Relaxed structures: KGeTaS5

In KGeTaS5, one Ta atom in 6 was replaced by Zr, Mo or Hf. All runs used one cell of 48 atoms, in which the atoms and the lattice relaxed.

KGeTaS5 (P-1), relaxed in r2SCAN:
{"group": "P-1", "cell": {"a": 7.012, "b": 7.073, "c": 9.03, "alpha": 70.41, "beta": 80.03, "gamma": 74.53}, "sites": [["Ge", "2i", 0.0144, 0.795, 0.1241], ["K", "2i", 0.4192, 0.1258, 0.2004], ["S", "2i", 0.0529, 0.8828, 0.858], ["S", "2i", 0.0677, 0.2518, 0.498], ["S", "2i", 0.2413, 0.3485, 0.7965], ["S", "2i", 0.2986, 0.6073, 0.2116], ["S", "2i", 0.4315, 0.7357, 0.5292], ["Ta", "2i", 0.2401, 0.5275, 0.5061]]}

KGeTaS5 (P-1), relaxed in PBEsol:
{"group": "P-1", "cell": {"a": 6.864, "b": 6.88, "c": 9.02, "alpha": 80.05, "beta": 71.11, "gamma": 74.56}, "sites": [["Ge", "2i", 0.2082, 0.9843, 0.8752], ["K", "2i", 0.1133, 0.4159, 0.205], ["S", "2i", 0.1249, 0.9417, 0.142], ["S", "2i", 0.2387, 0.0675, 0.5113], ["S", "2i", 0.2588, 0.5703, 0.4664], ["S", "2i", 0.3635, 0.2407, 0.7952], ["S", "2i", 0.3995, 0.6935, 0.7867], ["Ta", "2i", 0.4822, 0.7572, 0.4951]]}

Zr substituting for Ta in KGeTaS5 (P-1), 1 in 6, relaxed in r2SCAN:
48
Lattice="1.0833 -5.9537 8.5212 8.9105 6.799 -0.017 -2.1627 7.6075 8.5009" pbc="T T T"
Ge 7.866 7.01 1.002
S 6.636 5.32 1.61
K 2.163 2.979 1.78
S 4.247 4.156 3.999
Zr 6.3 5.498 4.194
S 5.255 7.783 4.228
S 3.333 0.829 4.271
Ta 5.558 2.048 4.29
S 8.583 6.841 4.279
Ta 7.41 8.796 4.279
S 7.55 3.272 4.512
S 0.487 3.422 4.55
S 4.533 -1.392 6.706
S -0.598 5.433 6.71
K 0.72 -2.181 6.777
S 5.276 2.252 6.778
K 2.629 4.626 6.79
S 6.405 5.417 6.816
S 7.174 9.11 6.762
S 1.816 1.07 7.31
S 8.866 1.179 7.267
S 3.724 7.894 7.298
Ge 4.018 0.598 7.458
Ge 5.934 7.44 7.473
Ge 1.94 1.026 9.563
Ge 3.808 7.836 9.551
S 4.133 0.54 9.714
S -0.997 7.366 9.685
S 6.018 7.45 9.737
S 0.649 -0.603 10.249
K 5.257 3.836 10.196
S 2.572 6.151 10.227
K 7.129 10.651 10.196
S 1.45 3.03 10.302
S 8.515 3.071 10.289
S 3.215 9.808 10.297
S 0.275 5.067 12.465
S 7.256 5.161 12.469
Ta 0.308 -0.467 12.721
Ta 2.202 6.349 12.698
S 4.434 7.564 12.74
S 2.622 0.786 12.766
S -0.636 1.715 12.769
Ta 1.581 2.819 12.8
S 3.497 4.204 13.032
S 1.266 3.119 15.263
K 5.587 5.506 15.301
Ge -0.019 1.484 15.953

Zr substituting for Ta in KGeTaS5 (P-1), 1 in 6, relaxed in PBEsol:
48
Lattice="1.0317 -5.8238 8.4995 8.5987 6.6938 -0.0011 -2.0854 7.5075 8.5286" pbc="T T T"
Ge 7.559 6.921 1.041
S 6.289 5.244 1.636
K 2.014 2.928 1.783
S 4.033 4.116 3.973
Zr 6.132 5.425 4.214
S 8.325 6.756 4.192
Ta 5.284 2.053 4.286
Ta 7.099 8.726 4.299
S 3.16 0.813 4.381
S 4.993 7.663 4.353
S 7.329 3.223 4.547
S 0.558 3.361 4.602
K 0.762 -2.091 6.718
S 4.382 -1.408 6.695
S -0.563 5.311 6.736
S 5.222 2.207 6.768
K 2.62 4.603 6.8
S 6.182 5.287 6.808
S 7.037 8.972 6.778
S 1.703 1.121 7.296
S 8.496 1.234 7.269
S 3.551 7.829 7.302
Ge 3.893 0.6 7.454
Ge 5.75 7.324 7.481
Ge 1.834 1.058 9.563
Ge 3.648 7.749 9.567
S 4.018 0.526 9.722
S -0.921 7.245 9.739
S 5.85 7.308 9.758
K 4.982 3.792 10.245
S 2.358 6.097 10.248
K 6.785 10.497 10.236
S 0.48 -0.528 10.258
S 1.363 3.076 10.306
S 8.167 3.125 10.306
S 3.087 9.733 10.331
S 0.215 5.03 12.435
S 6.971 5.122 12.449
S 2.546 0.83 12.636
S 4.346 7.473 12.643
Ta 0.395 -0.407 12.739
Ta 2.232 6.267 12.732
Ta 1.403 2.874 12.796
S -0.714 1.726 12.904
S 3.426 4.15 13.088
S 1.339 3.094 15.27
K 5.469 5.497 15.294
Ge -0.008 1.507 15.972

Mo substituting for Ta in KGeTaS5 (P-1), 1 in 6, spin-polarized, relaxed in r2SCAN:
48
Lattice="1.14 -5.9218 8.465 9.0088 6.7104 -0.0082 -2.2 7.5424 8.4175" pbc="T T T"
Ge 7.964 6.908 1.058
K 2.335 2.992 1.68
S 6.742 5.232 1.784
S 4.44 4.22 3.952
S 3.424 0.888 4.192
Mo 6.317 5.496 4.18
S 8.642 6.649 4.222
S 5.337 7.523 4.198
Ta 5.789 2.079 4.277
Ta 7.627 8.684 4.26
S 0.504 3.335 4.438
S 7.71 3.289 4.496
S 6.584 5.338 6.602
K 0.819 -2.156 6.714
S 4.607 -1.353 6.671
S 5.341 2.307 6.728
K 2.529 4.551 6.738
S -0.641 5.349 6.654
S 7.242 8.957 6.714
S 1.868 1.069 7.234
S 3.788 7.739 7.206
S 8.973 1.011 7.273
Ge 4.073 0.64 7.39
Ge 5.99 7.302 7.396
Ge 1.964 0.993 9.492
Ge 3.871 7.72 9.471
S 4.18 0.569 9.647
S 6.073 7.231 9.643
S -1.04 7.337 9.633
S 0.691 -0.665 10.142
S 2.573 6.092 10.128
K 7.251 10.479 10.128
S 1.444 2.989 10.214
K 5.228 3.803 10.171
S 3.377 9.733 10.183
S 8.446 2.937 10.26
S 0.319 5.017 12.382
S 7.395 4.995 12.416
Ta 0.29 -0.427 12.612
S -0.656 1.676 12.649
Ta 2.208 6.375 12.596
S 2.601 0.742 12.68
Ta 1.649 2.842 12.712
S 4.485 7.474 12.66
S 3.553 4.13 12.929
S 1.249 3.082 15.177
K 5.639 5.347 15.164
Ge -0.018 1.425 15.838

Mo substituting for Ta in KGeTaS5 (P-1), 1 in 6, spin-polarized, relaxed in PBEsol:
48
Lattice="1.084 -5.7251 8.5081 8.6952 6.5377 0.0096 -2.1328 7.3835 8.5299" pbc="T T T"
Ge 7.652 6.745 1.073
K 2.177 2.884 1.752
S 6.31 5.166 1.823
S 4.207 4.178 3.941
S 8.357 6.448 4.105
Mo 6.16 5.372 4.241
Ta 5.494 2.087 4.298
Ta 7.245 8.481 4.301
S 3.263 0.914 4.36
S 5.049 7.359 4.436
S 0.541 3.213 4.53
S 7.476 3.275 4.578
K 0.853 -2.056 6.735
S 4.479 -1.344 6.702
K 2.536 4.488 6.746
S -0.606 5.157 6.716
S 6.346 5.169 6.653
S 5.26 2.288 6.77
S 7.127 8.716 6.773
S 1.744 1.117 7.316
S 8.589 1.068 7.319
S 3.594 7.638 7.332
Ge 3.946 0.653 7.447
Ge 5.785 7.137 7.487
Ge 1.873 1.022 9.587
Ge 3.72 7.584 9.608
S 4.083 0.563 9.717
S 5.913 7.046 9.746
S -0.983 7.112 9.728
S 0.56 -0.607 10.253
S 1.356 3.022 10.336
K 4.942 3.741 10.307
S 2.364 6.001 10.28
S 3.249 9.61 10.331
K 6.89 10.234 10.324
S 8.111 2.982 10.354
S 7.061 4.923 12.493
S 0.232 4.973 12.485
Ta 0.356 -0.404 12.734
S 2.565 0.766 12.673
S 4.407 7.36 12.682
Ta 1.484 2.837 12.817
Ta 2.21 6.243 12.756
S -0.713 1.687 12.886
S 3.465 4.077 13.093
S 1.293 3.055 15.295
K 5.519 5.289 15.261
Ge -0.031 1.438 15.962

Hf substituting for Ta in KGeTaS5 (P-1), 1 in 6, relaxed in r2SCAN:
48
Lattice="1.1093 -5.92 8.4854 8.8194 6.7544 0.0187 -2.1812 7.6569 8.5258" pbc="T T T"
Ge 7.781 7.001 1.043
S 6.517 5.338 1.658
K 2.166 2.985 1.764
S 4.207 4.171 4.006
Hf 6.279 5.435 4.228
S 5.167 7.738 4.243
S 3.327 0.83 4.288
Ta 5.459 1.998 4.287
S 8.495 6.829 4.319
Ta 7.264 8.755 4.308
S 7.496 3.29 4.523
S 0.505 3.452 4.546
S 4.489 -1.395 6.725
K 0.712 -2.143 6.783
S 5.303 2.229 6.784
K 2.61 4.652 6.808
S 6.299 5.403 6.836
S -0.64 5.453 6.758
S 7.13 9.079 6.79
S 1.813 1.128 7.297
S 8.813 1.178 7.27
S 3.665 7.931 7.31
Ge 4.004 0.607 7.461
Ge 5.862 7.431 7.498
Ge 1.924 1.086 9.55
Ge 3.745 7.878 9.565
S 4.103 0.549 9.719
S -1.02 7.405 9.728
S 5.942 7.432 9.761
S 0.582 -0.503 10.23
K 5.204 3.863 10.194
S 2.459 6.232 10.232
K 7.023 10.661 10.235
S 1.484 3.1 10.289
S 8.487 3.102 10.284
S 3.206 9.864 10.309
S 0.223 5.135 12.482
S 7.183 5.172 12.5
Ta 0.366 -0.477 12.719
Ta 2.2 6.316 12.72
S 2.618 0.857 12.759
S -0.659 1.766 12.77
Ta 1.468 2.831 12.79
S 4.404 7.618 12.751
S 3.461 4.272 13.04
S 1.299 3.157 15.263
K 5.522 5.557 15.338
Ge -0.007 1.544 15.96

Hf substituting for Ta in KGeTaS5 (P-1), 1 in 6, relaxed in PBEsol:
48
Lattice="1.0835 -5.7825 8.4045 8.4964 6.6461 0.0679 -2.1205 7.6213 8.5425" pbc="T T T"
Ge 7.464 6.934 1.106
K 2.068 2.956 1.733
S 6.14 5.303 1.704
S 3.987 4.129 4.02
Ta 5.198 2.002 4.275
Hf 6.079 5.374 4.265
S 8.236 6.755 4.274
Ta 6.96 8.688 4.349
S 3.145 0.816 4.354
S 4.895 7.639 4.355
S 7.292 3.257 4.518
S 0.586 3.421 4.542
K 0.742 -2.03 6.701
S 4.302 -1.412 6.705
S 5.273 2.175 6.744
K 2.549 4.671 6.829
S -0.648 5.363 6.789
S 6.985 8.962 6.81
S 6.052 5.289 6.854
S 1.715 1.215 7.247
S 8.478 1.248 7.236
S 3.493 7.911 7.305
Ge 3.886 0.62 7.434
Ge 5.671 7.338 7.518
Ge 1.82 1.166 9.515
Ge 3.566 7.856 9.572
S 3.985 0.568 9.706
S -0.966 7.348 9.777
S 5.751 7.334 9.795
S 0.41 -0.373 10.204
K 4.981 3.876 10.174
S 2.21 6.26 10.247
S 1.424 3.199 10.254
S 8.183 3.192 10.264
S 3.095 9.863 10.323
K 6.695 10.571 10.253
S 0.167 5.136 12.446
S 6.89 5.159 12.486
S 2.549 0.942 12.611
Ta 0.442 -0.386 12.681
Ta 1.314 2.924 12.742
Ta 2.211 6.291 12.731
S 4.293 7.591 12.659
S -0.739 1.823 12.814
S 3.419 4.276 13.009
S 1.399 3.17 15.195
K 5.36 5.611 15.315
Ge 0.02 1.617 15.916
